Relaxed structures from a DFT study of a Si vacancy near the interface of pseudomorphic Si0.75Ge0.25 on Si(001)

They can include metastable forms and reference structures, such as a clean host or a free molecule. Learned potentials proposed many of the starting structures, and made any amorphous part.

A periodic cell (Ge30Si209, charge -3, net moment 1 μB), relaxed in r2SCAN:
239
Lattice="12.174 0 0 0 12.174 0 0 0 32.9198" pbc="T T T"
Si 7.915 0.598 0.687
Si 11.563 1.855 0.693
Si 3.038 3.032 0.711
Si 6.679 4.287 0.689
Ge 10.343 5.476 0.714
Si 1.829 6.685 0.709
Si 5.47 7.925 0.707
Ge 9.121 9.135 0.713
Ge 0.628 10.308 0.69
Si 4.268 11.565 0.715
Ge 0.013 0.026 2.09
Si 3.659 1.215 2.083
Ge 7.31 2.444 2.085
Si 10.969 3.634 2.108
Si 2.406 4.85 2.063
Si 6.105 6.108 2.058
Si 9.749 7.31 2.124
Si 1.23 8.48 2.112
Si 4.856 9.738 2.091
Si 8.473 10.979 2.091
Ge 4.248 5.499 3.443
Si 7.91 6.713 3.442
Si 1.864 0.612 3.472
Si 5.469 1.799 3.465
Si 9.164 3.032 3.481
Si 0.603 4.278 3.463
Si 11.579 7.896 3.482
Si 3.039 9.138 3.472
Si 6.671 10.354 3.466
Ge 10.306 11.57 3.503
Si 6.087 0.005 4.845
Si 3.611 7.321 4.849
Si 7.296 8.519 4.798
Si 10.973 9.711 4.838
Si 2.465 10.976 4.832
Si 9.721 1.247 4.899
Ge 1.209 2.437 4.875
Ge 4.869 3.628 4.883
Ge 8.532 4.881 4.86
Si 0.004 6.079 4.863
Si 7.887 0.643 6.231
Si 1.822 6.686 6.236
Ge 5.48 7.89 6.215
Ge 9.135 9.084 6.215
Ge 0.619 10.371 6.235
Si 4.26 11.619 6.211
Si 11.534 1.829 6.28
Si 3.029 3.053 6.293
Si 6.706 4.257 6.272
Si 10.382 5.468 6.261
Si 3.655 1.23 7.63
Si 7.303 2.443 7.629
Si 10.958 3.654 7.65
Si 2.429 4.881 7.636
Si 6.081 6.057 7.635
Si 9.723 7.251 7.632
Si 1.209 8.502 7.598
Ge 4.881 9.791 7.613
Ge 8.538 10.981 7.628
Si -0.001 0.033 7.657
Si 1.834 0.635 9.005
Si 5.476 1.862 8.991
Si 9.124 3.034 9.009
Si 0.613 4.271 9.014
Si 4.263 5.451 9.001
Si 7.904 6.652 8.988
Ge 11.554 7.92 9.018
Ge 3.005 9.148 9.016
Si 6.71 10.362 9.015
Si 10.375 11.582 9.04
Ge 6.118 0.037 10.391
Si 9.732 1.221 10.388
Si 1.252 2.459 10.376
Si 4.868 3.653 10.396
Si 8.483 4.845 10.37
Si 0.023 6.079 10.402
Ge 3.658 7.271 10.426
Ge 7.314 8.507 10.387
Si 10.952 9.768 10.428
Si 2.381 10.993 10.392
Si 7.95 0.637 11.809
Ge 11.591 1.808 11.767
Si 3.047 3.064 11.774
Si 6.687 4.261 11.777
Ge 10.315 5.511 11.753
Si 1.806 6.679 11.811
Si 5.502 7.878 11.809
Si 9.133 9.166 11.793
Si 0.609 10.348 11.786
Ge 4.227 11.586 11.781
Si 1.236 8.53 13.146
Si 3.61 1.25 13.163
Si 7.321 2.459 13.159
Ge 10.963 3.673 13.207
Si 2.445 4.869 13.171
Si 6.087 6.067 13.182
Si 9.693 7.342 13.154
Ge 4.886 9.715 13.195
Si 8.533 10.978 13.172
Si 0.013 12.145 13.18
Si 1.834 0.576 14.536
Si 7.902 6.71 14.547
Ge 11.542 7.947 14.524
Si 10.363 11.545 14.536
Ge 5.468 1.834 14.556
Si 9.1 3.078 14.568
Si 0.649 4.285 14.562
Si 4.249 5.502 14.554
Si 3.029 9.118 14.561
Si 6.737 10.358 14.571
Ge 9.73 1.212 15.927
Ge 1.23 2.424 15.934
Si 4.86 3.698 15.94
Si 8.529 4.905 15.934
Si 3.605 7.306 15.945
Si 7.319 8.527 15.939
Si 2.385 10.929 15.918
Si 6.067 12.143 15.949
Ge 0.072 6.121 15.978
Si 11.001 9.782 15.953
Si 7.88 0.582 17.312
Si 11.583 1.763 17.34
Si 3.049 3.122 17.327
Si 6.699 4.29 17.288
Si 10.36 5.486 17.31
Si 5.455 7.938 17.273
Si 9.171 9.115 17.287
Si 0.711 10.071 17.343
Si 4.215 11.54 17.28
Si 1.776 7.027 17.421
Si 3.633 1.229 18.633
Si 7.297 2.441 18.642
Si 2.406 5.023 18.617
Si 6.104 6.124 18.647
Si 0.038 12.019 18.598
Si 10.975 3.636 18.651
Si 9.892 7.347 18.694
Si 4.714 9.692 18.68
Si 8.496 10.919 18.656
Si 11.869 7.993 19.929
Si 2.742 9.011 19.908
Si 1.81 0.57 19.988
Si 5.466 1.823 19.997
Si 9.137 3.035 20
Si 0.627 4.294 20
Si 4.256 5.512 20.003
Si 7.978 6.724 19.977
Si 6.622 10.313 19.977
Si 10.362 11.517 19.991
Si 9.748 1.189 21.339
Si 1.217 2.428 21.327
Si 4.861 3.663 21.344
Si 8.529 4.878 21.347
Si 12.172 6.129 21.346
Si 3.621 7.346 21.342
Si 10.986 9.68 21.335
Si 2.428 10.893 21.322
Si 6.075 12.156 21.346
Si 7.299 8.517 21.354
Si 7.914 0.592 22.7
Si 11.568 1.824 22.703
Si 3.037 3.035 22.704
Si 6.695 4.261 22.703
Si 10.36 5.479 22.707
Si 1.83 6.68 22.721
Si 5.465 7.905 22.704
Si 9.14 9.128 22.7
Si 0.603 10.352 22.713
Si 4.24 11.546 22.695
Si 0 0 24.074
Si 3.65 1.205 24.061
Si 7.305 2.426 24.059
Si 10.953 3.648 24.069
Si 2.433 4.858 24.078
Si 6.083 6.084 24.07
Si 9.734 7.3 24.069
Si 1.216 8.518 24.069
Si 4.871 9.734 24.067
Si 8.524 10.947 24.072
Si 1.826 0.61 25.433
Si 5.477 1.819 25.424
Si 9.128 3.033 25.431
Si 0.605 4.253 25.436
Si 4.262 5.467 25.434
Si 7.913 6.687 25.433
Si 11.563 7.911 25.432
Si 3.043 9.127 25.43
Si 6.694 10.345 25.432
Si 10.347 11.566 25.436
Si 9.735 1.213 26.801
Si 1.217 2.432 26.801
Si 4.873 3.643 26.794
Si 8.52 4.859 26.795
Si 12.17 6.083 26.796
Si 3.651 7.3 26.791
Si 7.305 8.516 26.793
Si 10.955 9.736 26.795
Si 2.436 10.955 26.793
Si 6.083 12.17 26.794
Si 7.907 0.604 28.16
Si 11.565 1.825 28.163
Si 3.047 3.042 28.159
Si 6.694 4.252 28.16
Si 10.345 5.468 28.158
Si 1.826 6.695 28.155
Si 5.478 7.906 28.152
Si 9.129 9.129 28.158
Si 0.61 10.347 28.155
Si 4.258 11.565 28.16
Si 3.651 1.218 29.527
Si 7.299 2.427 29.527
Si 10.957 3.649 29.531
Si 2.438 4.871 29.519
Si 6.079 6.08 29.52
Si 9.733 7.297 29.516
Si 1.22 8.522 29.52
Si 4.871 9.732 29.513
Si 8.519 10.955 29.525
Si 0.004 12.172 29.521
Si 1.827 0.608 30.889
Si 5.474 1.825 30.898
Si 9.125 3.038 30.889
Si 0.617 4.262 30.886
Si 4.256 5.479 30.893
Si 7.903 6.695 30.878
Si 11.563 7.905 30.871
Si 3.052 9.124 30.883
Si 6.69 10.347 30.884
Si 10.35 11.571 30.881
Si 8.494 4.865 32.235
Si 0.019 6.095 32.242
Si 7.275 8.513 32.239
Si 10.953 9.732 32.216
Si 2.473 10.959 32.237
Si 9.743 1.216 32.257
Si 1.22 2.436 32.253
Si 4.857 3.652 32.261
Si 3.649 7.303 32.264
Si 6.086 12.169 32.256

A periodic cell (Ge30Si209, charge -3, net moment 1 μB), relaxed in r2SCAN:
239
Lattice="12.174 0 0 0 12.174 0 0 0 32.9198" pbc="T T T"
Si 7.913 0.604 0.685
Si 11.56 1.861 0.689
Si 3.035 3.038 0.707
Si 6.678 4.292 0.687
Ge 10.342 5.48 0.713
Si 1.828 6.689 0.708
Si 5.47 7.932 0.704
Ge 9.12 9.141 0.711
Ge 0.627 10.314 0.688
Si 4.267 11.57 0.713
Ge 0.011 0.029 2.09
Si 3.658 1.218 2.082
Ge 7.309 2.446 2.085
Si 10.969 3.635 2.11
Si 2.407 4.852 2.064
Si 6.106 6.111 2.058
Si 9.749 7.312 2.125
Si 1.229 8.481 2.113
Si 4.855 9.74 2.091
Si 8.471 10.98 2.092
Ge 4.252 5.49 3.448
Si 7.912 6.704 3.447
Si 1.866 0.604 3.474
Si 5.471 1.791 3.468
Si 9.166 3.024 3.485
Si 0.608 4.268 3.468
Si 11.582 7.887 3.486
Si 3.042 9.128 3.476
Si 6.672 10.344 3.47
Ge 10.309 11.562 3.505
Si 7.296 8.505 4.807
Si 10.975 9.7 4.841
Si 2.468 10.965 4.836
Si 9.724 1.236 4.904
Ge 1.217 2.424 4.883
Ge 4.875 3.616 4.893
Ge 8.536 4.869 4.868
Si 0.009 6.066 4.87
Si 3.614 7.308 4.858
Si 6.09 12.168 4.851
Si 7.894 0.622 6.238
Si 1.828 6.66 6.247
Ge 5.484 7.863 6.23
Ge 9.14 9.063 6.22
Ge 0.626 10.348 6.24
Si 4.266 11.597 6.219
Si 11.542 1.808 6.286
Si 3.042 3.027 6.308
Si 6.715 4.234 6.286
Si 10.391 5.445 6.271
Si 3.67 1.2 7.649
Si 7.315 2.416 7.644
Si 9.73 7.228 7.638
Si 1.215 8.476 7.606
Ge 4.885 9.767 7.625
Ge 8.545 10.958 7.636
Si 0.007 0.008 7.663
Si 10.969 3.626 7.663
Si 2.435 4.85 7.653
Si 6.082 6.026 7.656
Si 1.842 0.599 9.017
Si 5.498 1.82 9.016
Si 9.142 2.994 9.026
Si 0.623 4.229 9.038
Si 4.267 5.403 9.029
Si 7.915 6.623 8.997
Ge 11.564 7.887 9.029
Ge 3.012 9.113 9.029
Si 6.718 10.333 9.027
Si 10.387 11.546 9.049
Si 9.754 1.175 10.41
Si 1.259 2.408 10.405
Si 4.868 3.592 10.432
Si 8.497 4.81 10.372
Si 0.034 6.044 10.414
Ge 3.663 7.233 10.441
Ge 7.326 8.48 10.397
Si 10.967 9.734 10.441
Si 2.387 10.956 10.406
Ge 6.148 12.17 10.427
Ge 11.61 1.73 11.81
Si 3.045 2.98 11.826
Si 6.707 4.216 11.778
Ge 10.327 5.468 11.761
Si 1.813 6.638 11.832
Si 5.513 7.845 11.813
Si 9.148 9.131 11.806
Si 0.623 10.301 11.81
Ge 4.234 11.552 11.791
Si 7.997 0.574 11.853
Si 3.587 1.15 13.243
Si 7.342 2.415 13.161
Ge 10.967 3.616 13.203
Si 2.449 4.814 13.181
Si 6.105 6.027 13.172
Si 9.707 7.304 13.156
Si 1.249 8.487 13.174
Ge 4.895 9.686 13.194
Si 8.607 10.917 13.244
Si 0.037 12.064 13.251
Ge 5.483 1.805 14.547
Si 4.271 5.455 14.537
Si 7.912 6.675 14.541
Ge 11.54 7.912 14.543
Si 9.119 3.017 14.578
Si 0.654 4.192 14.56
Si 3.048 9.1 14.579
Si 6.744 10.337 14.562
Si 1.835 0.403 14.679
Si 10.457 11.409 14.676
Ge 9.774 1.153 15.947
Si 4.87 3.667 15.929
Si 8.531 4.859 15.922
Ge 0.05 6.037 15.931
Si 3.637 7.268 15.901
Si 7.306 8.504 15.912
Si 6.101 12.139 15.934
Ge 1.237 2.341 15.953
Si 2.354 10.719 16.144
Si 11.153 9.63 16.168
Si 7.898 0.578 17.311
Si 3.044 3.13 17.309
Si 6.694 4.28 17.279
Si 10.351 5.433 17.298
Si 1.759 7.006 17.292
Si 5.453 7.942 17.257
Si 9.137 9.095 17.26
Si 4.251 11.57 17.259
Si 11.622 1.654 17.382
Si 0.918 9.44 17.971
Si 3.634 1.251 18.629
Si 7.297 2.442 18.634
Si 10.977 3.581 18.64
Si 2.379 5.046 18.581
Si 6.067 6.121 18.624
Si 9.738 7.296 18.648
Si 4.859 9.777 18.647
Si 8.542 10.93 18.65
Si 0.1 11.881 18.665
Si 11.638 8.142 19.762
Si 2.847 9.28 19.767
Si 1.798 0.654 19.997
Si 5.458 1.861 19.988
Si 9.122 3.062 19.996
Si 0.599 4.347 19.964
Si 4.212 5.556 19.966
Si 7.893 6.721 19.986
Si 6.695 10.367 19.991
Si 10.361 11.594 20.008
Si 12.166 6.262 21.205
Si 3.55 7.453 21.212
Si 6.079 0.031 21.347
Si 1.209 2.51 21.323
Si 4.841 3.714 21.323
Si 8.509 4.904 21.339
Si 10.924 9.751 21.336
Si 2.447 11.004 21.331
Si 9.724 1.243 21.352
Si 7.286 8.548 21.353
Si 10.367 5.573 22.629
Si 1.799 6.77 22.637
Si 5.4 7.972 22.638
Si 7.899 0.645 22.711
Si 11.56 1.881 22.688
Si 3.029 3.096 22.697
Si 6.673 4.304 22.692
Si 9.112 9.162 22.713
Si 0.595 10.392 22.672
Si 4.25 11.606 22.709
Si 12.165 0.042 24.045
Si 10.953 3.731 24.018
Si 2.412 4.942 24.024
Si 6.04 6.146 24.023
Si 1.2 8.57 24.042
Si 3.642 1.265 24.058
Si 7.283 2.478 24.059
Si 9.723 7.337 24.058
Si 4.856 9.776 24.058
Si 8.506 10.99 24.07
Si 1.813 0.649 25.416
Si 5.463 1.866 25.427
Si 9.126 3.099 25.395
Si 0.599 4.314 25.401
Si 4.236 5.523 25.405
Si 7.882 6.731 25.399
Si 11.554 7.951 25.415
Si 3.026 9.167 25.414
Si 6.68 10.377 25.427
Si 10.341 11.607 25.417
Si 6.07 0.032 26.785
Si 9.731 1.267 26.77
Si 1.205 2.481 26.771
Si 4.85 3.695 26.777
Si 8.496 4.905 26.771
Si 12.161 6.125 26.781
Si 3.638 7.342 26.779
Si 7.295 8.55 26.783
Si 10.948 9.776 26.781
Si 2.423 10.994 26.779
Si 7.904 0.642 28.138
Si 11.557 1.864 28.141
Si 3.031 3.077 28.144
Si 6.678 4.287 28.145
Si 10.329 5.506 28.137
Si 1.817 6.726 28.146
Si 5.469 7.936 28.143
Si 9.124 9.159 28.146
Si 0.602 10.378 28.145
Si 4.247 11.594 28.151
Si 12.169 0.032 29.506
Si 3.641 1.248 29.514
Si 7.288 2.457 29.511
Si 10.943 3.682 29.515
Si 2.426 4.899 29.512
Si 6.07 6.108 29.512
Si 9.726 7.326 29.508
Si 1.213 8.551 29.513
Si 4.864 9.76 29.506
Si 8.514 10.988 29.508
Si 1.82 0.628 30.88
Si 5.467 1.844 30.887
Si 9.116 3.058 30.877
Si 0.605 4.283 30.877
Si 4.25 5.496 30.886
Si 7.898 6.714 30.871
Si 11.559 7.924 30.866
Si 3.048 9.142 30.878
Si 6.688 10.369 30.873
Si 10.346 11.592 30.87
Si 6.081 0.011 32.25
Si 9.736 1.234 32.249
Si 1.212 2.453 32.245
Si 8.49 4.881 32.23
Si 0.014 6.111 32.239
Si 7.272 8.531 32.233
Si 10.949 9.751 32.21
Si 2.468 10.976 32.232
Si 4.852 3.666 32.256
Si 3.645 7.318 32.26

A periodic cell (Ge30Si209, charge -3, net moment 1 μB), relaxed in r2SCAN:
239
Lattice="12.174 0 0 0 12.174 0 0 0 32.9198" pbc="T T T"
Si 7.916 0.598 0.684
Si 11.563 1.855 0.69
Si 3.04 3.032 0.708
Si 6.681 4.287 0.686
Ge 10.343 5.475 0.712
Si 1.829 6.685 0.707
Si 5.471 7.926 0.704
Ge 9.121 9.135 0.71
Ge 0.629 10.309 0.689
Si 4.27 11.565 0.713
Ge 0.013 0.026 2.09
Si 3.661 1.216 2.083
Ge 7.311 2.444 2.084
Si 10.969 3.634 2.108
Si 2.407 4.85 2.063
Si 6.107 6.109 2.057
Si 9.749 7.31 2.123
Si 1.23 8.48 2.112
Si 4.858 9.739 2.09
Si 8.472 10.978 2.091
Ge 4.25 5.498 3.445
Si 7.91 6.713 3.446
Si 1.865 0.612 3.473
Si 5.47 1.799 3.468
Si 9.163 3.032 3.484
Si 0.603 4.278 3.465
Si 11.579 7.896 3.484
Si 3.04 9.137 3.474
Si 6.672 10.354 3.47
Ge 10.306 11.57 3.505
Si 7.297 8.519 4.805
Si 10.973 9.712 4.841
Si 2.467 10.976 4.836
Si 6.088 0.005 4.851
Si 9.72 1.247 4.905
Ge 1.21 2.437 4.878
Ge 4.871 3.628 4.889
Ge 8.531 4.88 4.866
Si 0.003 6.079 4.867
Si 3.612 7.32 4.853
Si 7.887 0.643 6.24
Si 1.822 6.685 6.24
Ge 5.48 7.886 6.224
Ge 9.135 9.086 6.223
Ge 0.62 10.371 6.239
Si 4.261 11.617 6.218
Si 11.535 1.83 6.285
Si 3.03 3.052 6.298
Si 6.707 4.256 6.282
Si 10.381 5.47 6.269
Si 3.654 1.228 7.638
Si 7.303 2.442 7.644
Si 2.428 4.88 7.642
Si 6.079 6.054 7.65
Si 9.721 7.253 7.642
Si 1.209 8.501 7.602
Ge 4.882 9.788 7.623
Ge 8.54 10.983 7.641
Si 0 0.033 7.662
Si 10.959 3.655 7.657
Si 1.832 0.634 9.014
Si 5.472 1.858 9.004
Si 9.129 3.035 9.021
Si 0.614 4.27 9.024
Si 4.258 5.446 9.015
Si 7.903 6.654 9.003
Ge 11.556 7.919 9.026
Ge 3.004 9.146 9.024
Si 6.711 10.358 9.03
Si 10.38 11.586 9.054
Ge 6.111 0.031 10.405
Si 9.742 1.226 10.405
Si 1.252 2.458 10.389
Si 4.858 3.645 10.415
Si 8.49 4.848 10.382
Si 0.028 6.08 10.412
Ge 3.654 7.27 10.437
Ge 7.313 8.507 10.412
Si 10.955 9.767 10.438
Si 2.374 10.989 10.401
Si 7.951 0.634 11.81
Ge 11.6 1.817 11.797
Si 3.036 3.052 11.805
Si 6.685 4.262 11.776
Ge 10.325 5.515 11.768
Si 1.806 6.681 11.829
Si 5.49 7.88 11.829
Si 9.143 9.162 11.812
Si 0.608 10.343 11.804
Ge 4.215 11.579 11.797
Si 3.589 1.227 13.197
Si 7.321 2.459 13.151
Ge 10.982 3.693 13.238
Si 2.444 4.872 13.192
Si 6.09 6.064 13.185
Si 9.722 7.344 13.182
Si 1.235 8.528 13.172
Ge 4.853 9.711 13.225
Si 8.528 10.978 13.176
Si 0.011 12.137 13.2
Ge 5.471 1.828 14.547
Si 7.912 6.706 14.538
Si 10.352 11.55 14.548
Si 1.817 0.53 14.592
Si 9.096 3.084 14.559
Si 0.662 4.327 14.617
Si 4.259 5.495 14.565
Ge 11.565 7.953 14.581
Si 3.004 9.1 14.62
Si 6.723 10.36 14.562
Ge 9.715 1.226 15.923
Ge 1.229 2.423 15.938
Si 4.873 3.683 15.936
Si 8.537 4.905 15.928
Si 7.316 8.526 15.907
Si 6.059 12.142 15.942
Si 3.622 7.279 15.981
Si 10.976 9.799 15.984
Si 2.331 10.873 16.025
Ge 0.137 6.173 16.088
Si 7.868 0.59 17.306
Si 11.554 1.827 17.33
Si 3.076 3.061 17.319
Si 6.709 4.282 17.282
Si 10.355 5.508 17.31
Si 5.492 7.919 17.256
Si 9.127 9.134 17.271
Si 4.223 11.516 17.285
Si 0.571 10.143 17.5
Si 1.92 6.976 17.599
Si 3.649 1.195 18.637
Si 7.296 2.441 18.642
Si 2.457 4.916 18.634
Si 6.093 6.101 18.641
Si 12.158 12.132 18.621
Si 10.958 3.673 18.656
Si 9.78 7.348 18.663
Si 4.817 9.688 18.654
Si 8.503 10.942 18.651
Si 2.853 8.93 19.745
Si 11.732 8.066 19.786
Si 1.81 0.573 19.984
Si 5.474 1.81 19.998
Si 9.128 3.049 20
Si 0.63 4.29 19.992
Si 4.279 5.463 20.014
Si 7.93 6.713 19.986
Si 6.664 10.324 19.986
Si 10.336 11.569 20.003
Si 0.013 6.197 21.245
Si 2.42 10.821 21.22
Si 1.218 2.428 21.331
Si 8.529 4.885 21.349
Si 3.646 7.329 21.301
Si 10.961 9.707 21.302
Si 6.075 12.15 21.349
Si 9.725 1.218 21.355
Si 4.883 3.638 21.359
Si 7.299 8.518 21.357
Si 4.209 11.517 22.644
Si 7.901 0.599 22.712
Si 11.567 1.827 22.7
Si 3.039 3.034 22.702
Si 6.707 4.257 22.714
Si 10.39 5.513 22.655
Si 1.828 6.701 22.667
Si 5.462 7.904 22.693
Si 9.141 9.131 22.691
Si 0.61 10.336 22.66
Si 3.643 1.184 24.033
Si 10.964 3.673 24.039
Si 2.427 4.875 24.045
Si 1.216 8.52 24.042
Si 4.861 9.734 24.048
Si 0.007 12.159 24.042
Si 7.305 2.428 24.072
Si 6.084 6.087 24.063
Si 9.744 7.303 24.051
Si 8.524 10.947 24.065
Si 1.823 0.603 25.415
Si 5.466 1.81 25.411
Si 9.142 3.046 25.415
Si 0.61 4.263 25.418
Si 4.253 5.474 25.416
Si 7.919 6.69 25.418
Si 11.57 7.913 25.416
Si 3.038 9.127 25.414
Si 6.688 10.344 25.416
Si 10.356 11.562 25.418
Si 9.748 1.217 26.781
Si 1.218 2.433 26.779
Si 4.862 3.642 26.774
Si 8.522 4.863 26.785
Si -0.001 6.087 26.785
Si 3.649 7.302 26.779
Si 7.305 8.517 26.779
Si 10.96 9.736 26.784
Si 2.434 10.953 26.782
Si 6.084 12.168 26.784
Si 7.914 0.608 28.141
Si 3.043 3.042 28.147
Si 6.689 4.251 28.142
Si 10.347 5.472 28.148
Si 1.826 6.696 28.148
Si 5.478 7.906 28.14
Si 9.13 9.131 28.146
Si 0.612 10.347 28.148
Si 11.57 1.827 28.15
Si 4.258 11.563 28.15
Si 0.006 0 29.513
Si 3.652 1.218 29.517
Si 7.3 2.429 29.512
Si 10.958 3.651 29.522
Si 2.436 4.87 29.511
Si 6.078 6.078 29.508
Si 9.733 7.299 29.508
Si 1.221 8.522 29.515
Si 4.872 9.732 29.505
Si 8.522 10.959 29.512
Si 1.829 0.608 30.884
Si 5.476 1.826 30.888
Si 9.124 3.039 30.879
Si 0.616 4.263 30.881
Si 4.257 5.478 30.886
Si 7.902 6.694 30.869
Si 11.563 7.907 30.867
Si 3.054 9.124 30.878
Si 6.692 10.349 30.874
Si 10.352 11.573 30.874
Si 1.22 2.437 32.249
Si 8.495 4.865 32.229
Si 0.019 6.096 32.238
Si 7.276 8.514 32.232
Si 10.953 9.734 32.212
Si 2.474 10.959 32.234
Si 6.087 12.169 32.25
Si 9.743 1.218 32.251
Si 4.858 3.651 32.255
Si 3.65 7.302 32.26

A periodic cell (Ge30Si209, charge -2), relaxed in r2SCAN:
239
Lattice="12.174 0 0 0 12.174 0 0 0 32.9198" pbc="T T T"
Si 7.912 0.604 0.685
Si 11.56 1.86 0.69
Si 3.035 3.038 0.707
Si 6.678 4.292 0.687
Ge 10.342 5.48 0.713
Si 1.828 6.689 0.708
Si 5.469 7.931 0.704
Ge 9.12 9.141 0.711
Ge 0.627 10.315 0.688
Si 4.267 11.57 0.712
Ge 0.011 0.029 2.089
Si 3.658 1.218 2.083
Ge 7.309 2.446 2.086
Si 10.968 3.635 2.109
Si 2.408 4.853 2.065
Si 6.106 6.111 2.059
Si 9.75 7.312 2.123
Si 1.229 8.482 2.111
Si 4.856 9.74 2.09
Si 8.471 10.981 2.091
Ge 4.253 5.49 3.449
Si 7.914 6.704 3.447
Si 1.865 0.603 3.474
Si 5.471 1.791 3.469
Si 9.164 3.024 3.485
Si 0.608 4.267 3.468
Si 11.583 7.887 3.485
Si 3.042 9.128 3.475
Si 6.672 10.345 3.47
Ge 10.309 11.562 3.503
Si 7.296 8.505 4.807
Si 10.975 9.7 4.841
Si 2.468 10.965 4.837
Si 9.724 1.235 4.904
Ge 1.217 2.424 4.883
Ge 4.875 3.616 4.893
Ge 8.537 4.869 4.868
Si 0.01 6.066 4.87
Si 3.615 7.308 4.857
Si 6.09 12.167 4.851
Si 7.894 0.622 6.238
Si 1.829 6.66 6.247
Ge 5.483 7.864 6.229
Ge 9.14 9.064 6.22
Ge 0.625 10.348 6.239
Si 4.266 11.596 6.218
Si 11.542 1.807 6.286
Si 3.041 3.027 6.307
Si 6.716 4.234 6.285
Si 10.392 5.445 6.27
Si 3.67 1.2 7.649
Si 7.316 2.416 7.645
Si 9.732 7.229 7.637
Si 1.215 8.477 7.605
Ge 4.885 9.767 7.624
Ge 8.545 10.958 7.636
Si 0.007 0.007 7.662
Si 10.969 3.626 7.663
Si 2.436 4.85 7.653
Si 6.083 6.027 7.655
Si 1.842 0.599 9.016
Si 5.498 1.82 9.017
Si 9.143 2.994 9.026
Si 0.624 4.229 9.038
Si 4.268 5.403 9.03
Si 7.916 6.624 8.995
Ge 11.564 7.887 9.029
Ge 3.012 9.113 9.028
Si 6.718 10.333 9.026
Si 10.387 11.546 9.048
Si 9.754 1.175 10.41
Si 1.259 2.407 10.405
Si 4.869 3.593 10.432
Si 8.498 4.811 10.371
Si 0.034 6.044 10.414
Ge 3.664 7.233 10.44
Ge 7.328 8.48 10.396
Si 10.968 9.735 10.44
Si 2.387 10.956 10.405
Ge 6.147 12.17 10.427
Ge 11.61 1.73 11.81
Si 3.046 2.98 11.824
Si 6.708 4.216 11.777
Ge 10.327 5.468 11.762
Si 1.814 6.638 11.831
Si 5.514 7.845 11.812
Si 9.149 9.131 11.806
Si 0.623 10.302 11.809
Ge 4.234 11.551 11.79
Si 7.997 0.574 11.852
Si 3.588 1.151 13.242
Si 7.342 2.416 13.16
Ge 10.968 3.616 13.203
Si 2.45 4.814 13.18
Si 6.106 6.028 13.171
Si 9.708 7.305 13.156
Si 1.25 8.487 13.173
Ge 4.897 9.686 13.192
Si 8.608 10.917 13.244
Si 0.037 12.064 13.251
Ge 5.483 1.805 14.547
Si 4.272 5.455 14.536
Si 7.912 6.675 14.541
Ge 11.541 7.911 14.542
Si 9.12 3.016 14.578
Si 0.654 4.192 14.56
Si 3.049 9.099 14.576
Si 6.745 10.337 14.562
Si 1.836 0.403 14.678
Si 10.457 11.409 14.676
Ge 9.774 1.153 15.947
Si 4.87 3.667 15.929
Si 8.531 4.859 15.921
Ge 0.05 6.037 15.931
Si 3.638 7.269 15.899
Si 7.307 8.504 15.912
Si 6.101 12.139 15.934
Ge 1.237 2.341 15.952
Si 2.356 10.719 16.141
Si 11.153 9.629 16.167
Si 7.898 0.578 17.311
Si 3.044 3.131 17.309
Si 6.694 4.28 17.278
Si 10.351 5.433 17.298
Si 1.76 7.006 17.29
Si 5.454 7.942 17.256
Si 9.137 9.096 17.262
Si 4.251 11.571 17.258
Si 11.622 1.654 17.381
Si 0.918 9.44 17.97
Si 3.633 1.251 18.629
Si 7.297 2.442 18.635
Si 10.977 3.58 18.64
Si 2.379 5.047 18.581
Si 6.067 6.121 18.624
Si 9.738 7.296 18.649
Si 4.858 9.777 18.646
Si 8.541 10.931 18.651
Si 0.098 11.881 18.667
Si 11.637 8.142 19.764
Si 2.846 9.28 19.768
Si 1.798 0.654 19.998
Si 5.457 1.861 19.989
Si 9.121 3.062 19.996
Si 0.599 4.347 19.964
Si 4.212 5.556 19.966
Si 7.893 6.721 19.986
Si 6.693 10.367 19.991
Si 10.359 11.593 20.01
Si 12.165 6.262 21.206
Si 3.55 7.452 21.212
Si 6.079 0.031 21.347
Si 1.209 2.51 21.323
Si 4.841 3.714 21.323
Si 8.508 4.904 21.34
Si 10.923 9.751 21.337
Si 2.446 11.005 21.331
Si 9.724 1.244 21.352
Si 7.285 8.548 21.353
Si 10.367 5.572 22.63
Si 1.799 6.77 22.638
Si 5.399 7.972 22.638
Si 7.899 0.645 22.712
Si 11.56 1.881 22.688
Si 3.028 3.096 22.697
Si 6.673 4.304 22.692
Si 9.111 9.162 22.714
Si 0.594 10.392 22.673
Si 4.25 11.606 22.709
Si 12.165 0.043 24.045
Si 10.953 3.731 24.018
Si 2.412 4.942 24.025
Si 6.041 6.146 24.023
Si 1.2 8.57 24.042
Si 3.641 1.265 24.058
Si 7.282 2.478 24.06
Si 9.723 7.337 24.058
Si 4.856 9.776 24.058
Si 8.505 10.991 24.071
Si 1.813 0.649 25.416
Si 5.463 1.866 25.428
Si 9.125 3.099 25.395
Si 0.598 4.313 25.402
Si 4.236 5.523 25.405
Si 7.882 6.731 25.399
Si 11.554 7.951 25.415
Si 3.026 9.167 25.415
Si 6.679 10.377 25.427
Si 10.341 11.607 25.418
Si 6.07 0.032 26.786
Si 9.73 1.267 26.771
Si 1.204 2.481 26.772
Si 4.85 3.695 26.777
Si 8.496 4.905 26.772
Si 12.161 6.125 26.782
Si 3.638 7.342 26.779
Si 7.295 8.55 26.782
Si 10.948 9.776 26.782
Si 2.423 10.994 26.78
Si 7.904 0.641 28.139
Si 11.557 1.864 28.142
Si 3.031 3.077 28.145
Si 6.678 4.287 28.145
Si 10.329 5.506 28.138
Si 1.817 6.726 28.147
Si 5.469 7.936 28.142
Si 9.123 9.159 28.146
Si 0.602 10.377 28.146
Si 4.247 11.594 28.152
Si 12.169 0.031 29.506
Si 3.64 1.248 29.514
Si 7.287 2.457 29.512
Si 10.943 3.682 29.515
Si 2.426 4.899 29.512
Si 6.07 6.109 29.512
Si 9.726 7.326 29.508
Si 1.213 8.55 29.513
Si 4.864 9.759 29.506
Si 8.514 10.988 29.509
Si 1.819 0.628 30.88
Si 5.467 1.844 30.887
Si 9.116 3.057 30.877
Si 0.606 4.283 30.877
Si 4.25 5.496 30.886
Si 7.898 6.714 30.871
Si 11.558 7.925 30.866
Si 3.049 9.142 30.877
Si 6.687 10.368 30.873
Si 10.346 11.592 30.87
Si 6.08 0.011 32.25
Si 9.736 1.233 32.25
Si 1.212 2.453 32.247
Si 8.49 4.881 32.231
Si 0.014 6.112 32.24
Si 7.272 8.531 32.234
Si 10.949 9.751 32.212
Si 2.467 10.975 32.232
Si 4.852 3.667 32.256
Si 3.645 7.318 32.26
